Relaxed crystal structures

MgSiN2 (Pna21), relaxed in PBEsol:
{"group": "Pna2_1", "cell": {"a": 5.276, "b": 6.472, "c": 4.994}, "sites": [["Mg", "4a", 0.084, 0.1227, 0], ["Si", "4a", 0.0702, 0.6255, 0.0118], ["N", "4a", 0.0483, 0.5956, 0.3592], ["N", "4a", 0.1089, 0.1555, 0.4221]]}
